Relaxed surfaces of Ta2Se (P4/nmm)

Miller indices refer to the conventional cell with roughly a = 3.4 Å, c = 9.9 Å. A slab's termination, or an adsorbate's site, needn't be the most stable one. Unless it was free, the lattice is the bulk crystal's, which may come from another functional.

A (001) slab (4 Se and 8 Ta atoms), relaxed in r2SCAN:
12
Lattice="3.3744 0 0 0 3.3744 0 0 0 32.4105" pbc="T T F"
Se 2.531 2.531 7.444
Ta 0.844 0.844 8.673
Ta 2.531 2.531 10.294
Ta 0.844 0.844 11.823
Ta 2.531 2.531 13.451
Se 0.844 0.844 14.672
Se 2.531 2.531 17.738
Ta 0.844 0.844 18.959
Ta 2.531 2.531 20.587
Ta 0.844 0.844 22.116
Ta 2.531 2.531 23.737
Se 0.844 0.844 24.966
